Relaxed structures from a DFT study of these cases:
- an O vacancy with added H near the interface of amorphous Al2O3 on amorphous In3GaZn2O8
- an O vacancy near the interface of amorphous Al2O3 on amorphous In3GaZn2O8

They can include metastable forms and reference structures, such as a clean host or a free molecule. Learned potentials proposed many of the starting structures, and made any amorphous part.

A periodic cell (Al52Ga10In30O158Zn20), relaxed in r2SCAN:
270
Lattice="11 0 0 0 11 0 0 0 26.1985" pbc="T T T"
O 0.379 10.16 0.155
O 7.55 9.516 0.27
In 8.278 3.588 0.409
In 2.576 3.813 0.56
O 5.594 7.191 0.62
Zn 6.896 0.278 0.791
Zn 3.609 0.477 0.75
Ga 5.753 5.3 1.023
O 9.215 5.297 1.045
O 6.004 3.234 1.143
In 3.516 7.533 1.079
O 1.36 7.829 1.115
In 9.408 9.197 1.111
In 0.123 6.1 1.215
O 3.872 5.267 1.433
Zn 0.023 2.506 1.549
O 3.32 9.763 1.642
O 9.165 2.341 1.797
O 3.352 2.135 1.935
Zn 1.397 9.843 1.889
O 1.037 4.087 2.083
O 5.861 0.181 2.448
O 0.863 0.916 2.5
O 9.312 7.644 2.571
O 8.95 10.607 2.624
O 6.542 5.573 2.74
In 5.42 2.206 2.818
Zn 8.502 5.782 2.824
O 4.088 7.397 3.141
Ga 2.345 1.611 3.449
Zn 4.127 5.084 3.401
O 0.716 6.63 3.397
Ga 10.436 0.193 3.519
In 4.331 9.63 3.477
O 0.423 9.566 3.648
Zn 8.91 2.679 3.671
Ga 10.467 7.907 3.946
O 9.481 4.486 4.023
O 7.205 1.93 4.073
In 0.705 4.621 4.08
Zn 2.459 7.181 4.234
O 6.146 9.03 4.213
In 7.344 10.723 4.199
O 3.394 0.348 4.291
O 4.816 3.526 4.345
In 6.179 7 4.309
O 1.721 2.774 4.722
O 2.696 5.329 4.741
O 10.125 1.43 4.836
O 8.082 6.681 5.206
O 2.958 8.732 5.278
Zn 1.214 9.49 5.524
O 8.804 9.971 5.588
In 6.105 2.447 5.798
O 10.758 7.957 5.759
O 6.168 0.336 5.999
O 5.072 6.545 6.032
Zn 4.055 0.236 6.115
O 0.204 4.758 6.141
In 9.011 4.923 6.078
Zn 0.429 2.637 6.223
In 3.078 3.883 6.175
O 4.175 2.131 6.597
In 8.711 8.132 6.7
In 9.694 0.448 6.768
O 7.314 3.817 6.799
Zn 0.427 6.484 7.003
O 0.65 10.588 6.988
In 3.922 7.967 7.065
Zn 5.869 5.23 7.167
O 9.875 2.505 7.432
O 4.26 10.02 7.606
O 1.806 2.874 7.673
O 9.529 6.322 7.659
O 1.707 7.682 7.84
O 7.048 8.591 7.847
O 4.173 4.544 8.009
In 6.398 10.628 8.02
Ga 0.765 9.325 8.317
O 8.345 0.443 8.381
In 3.834 2.4 8.662
In 7.89 2.678 8.73
O 6.949 5.703 8.745
O 5.944 1.658 8.821
O 10.026 9.067 8.911
O 4.335 7.662 9.132
In 0.254 2.967 9.15
Zn 8.943 5.615 9.372
O 6.603 4.443 9.495
In 6.512 7.799 9.716
O 3.235 0.823 9.827
Zn 2.106 7.367 9.815
In 3.89 9.84 9.771
O 9.396 3.817 9.853
O 1.748 9.445 9.876
O 10.885 1.063 9.967
In 4.563 5.183 10.06
O 6.021 9.894 10.167
In 9.166 10.992 10.285
O 1.697 3.729 10.434
O 8.451 7.13 10.54
Ga 10.063 8.032 10.475
Zn 1.514 0.328 10.585
O 0.358 6.769 10.63
O 4.424 3.155 10.664
Zn 5.896 1.77 10.841
O 7.925 1.652 10.863
O 3.036 6.285 11.114
O 5.862 6.392 11.249
Ga 2.854 2.789 11.612
O 9.829 9.491 11.644
In 1.275 5.289 11.931
O 3.686 9.419 11.931
In 9.033 2.978 12.012
O 2.001 1.273 12.23
Zn 7.699 6.43 12.268
Zn 5.601 10.234 12.291
In 4.43 7.4 12.357
O 5.387 1.088 12.565
O 10.724 3.945 12.559
O 7.853 4.567 12.765
O 6.188 8.508 12.799
O 2.807 4.093 12.884
O 9.972 1.328 13.28
Ga 9.892 8.905 13.402
Ga 0.788 1.402 13.585
O 8.636 7.54 13.631
In 2.458 9.432 13.622
O 0.605 8.342 13.781
O 3.325 7.503 14.032
O 0.842 5.632 14.096
Ga 5.931 1.681 14.216
O 5.523 3.59 14.255
Al 7.229 4.092 14.323
Al 10.938 4.165 14.284
O 7.698 2.353 14.44
Zn 3.764 4.295 14.443
O 1.329 10.926 14.54
In 7.096 8.66 14.63
O 6.428 10.662 14.721
O 0.935 2.803 14.77
O 9.389 9.908 14.891
Al 0.725 7.072 15.015
In 9.154 1.056 15.254
O 9.553 4.39 15.363
O 7.218 5.539 15.428
O 3.077 9.384 15.716
O 4.028 5.749 15.885
O 10.179 7.236 15.925
Al 3.623 7.63 15.855
O 5.61 7.673 15.942
O 5.261 1.535 16.028
Al 8.912 5.96 16
Al 1.822 10.511 16.238
O 3.01 3.504 16.291
O 1.914 6.894 16.269
Al 6.194 0.084 16.412
Al 5.716 5.854 16.44
Al 9.745 8.943 16.378
Al 1.235 2.612 16.553
O 10.403 2.038 16.748
Al 2.38 5.19 16.696
O 8.046 8.452 16.651
O 7.891 0.373 16.875
O 2.077 1.11 16.873
O 0.296 9.714 16.93
Al 4.539 2.851 16.978
O 0.686 4.329 17.032
Al 9.766 3.656 17.253
O 5.682 4.19 17.287
O 5.499 9.829 17.415
Al 6.507 8.26 17.511
O 8.861 5.238 17.64
O 8.024 2.922 17.771
O 3.858 7.754 17.863
O 6.57 6.426 17.992
Al 7.239 4.471 18.128
O 2.592 10.255 18.244
Al 7.923 1.291 18.372
O 2.562 5.312 18.447
Al 4.08 9.405 18.352
O 4.168 2.037 18.482
Al 2.526 1.124 18.714
Al 0.835 9.642 18.663
O 1.428 2.589 18.751
Al 2.687 6.978 18.93
Al 1.09 4.397 19.039
O 10.198 3.541 19.122
O 6.452 0.655 19.162
O 1.313 8.027 19.163
O 6.811 8.574 19.263
O 10.133 9.137 19.254
O 9.309 0.946 19.406
O 0.049 5.796 19.446
O 0.773 0.243 19.522
Al 10.867 1.9 19.476
Al 7.199 6.846 19.702
O 7.462 4.765 19.883
Al 9.421 5.081 19.877
Al 10.645 7.478 19.898
Al 5.037 1.579 19.979
O 8.91 6.852 20.016
O 4.522 9.4 20.142
Al 6.366 10.037 20.285
Al 9.464 10.397 20.258
O 3.303 0.908 20.438
O 3.424 6.835 20.528
O 1.854 4.336 20.847
O 5.92 6.445 20.881
O 5.876 2.871 20.965
O 7.956 10.258 21.072
O 0.434 1.946 21.228
Al 6.11 4.684 21.296
Al 4.816 7.816 21.281
Al 0.952 0.237 21.413
O 5.541 0.399 21.387
O 2.045 9.849 21.536
Al 3.765 10.493 21.496
O 9.773 4.719 21.608
Al 2.929 5.536 21.597
O 0.114 7.486 21.616
O 10.408 10.457 21.724
Al 1.383 3.129 22.03
O 6.154 8.833 21.982
O 4.354 4.636 22.185
Al 6.475 1.709 22.279
Al 1.673 8.188 22.37
Al 0.088 5.803 22.492
O 8.149 2.28 22.635
O 3.616 8.333 22.565
Al 7.546 9.613 22.66
O 7.16 4.871 22.808
O 1.876 6.345 22.755
Al 8.751 4.031 22.871
O 2.767 2.468 22.977
O 0.613 4.076 23.243
O 3.955 10.946 23.311
O 1.009 0.464 23.426
Al 10.446 10.059 23.419
Al 4.145 3.455 23.485
O 8.973 8.953 23.488
O 7.018 0.127 23.572
O 5.585 2.43 23.671
O 9.943 5.967 23.849
Al 2.639 0.93 23.863
O 0.717 8.841 23.851
O 5.011 6.481 24.082
Al 8.501 1.526 24.241
Al 6.557 5.793 24.215
Al 4.144 7.95 24.185
Al 5.397 10.834 24.345
Al 9.27 7.436 24.436
O 9.812 0.378 24.542
O 9.277 3.429 24.533
O 7.566 7.141 24.834
O 5.389 9.131 24.814
Al 0.006 3.969 24.861
Al 0.504 0.713 25.319
O 4.028 3.462 25.269
O 2.82 8.105 25.316
O 2.328 0.807 25.554
Al 5.704 2.649 25.571
O 6.585 4.626 25.553
Al 1.03 8.502 25.603
O 7.469 1.838 25.662
O 5.19 0.819 25.813
O 0.354 2.437 25.795
O 1.046 5.038 25.819
Al 6.555 8.239 25.816
O 10.248 7.835 25.865
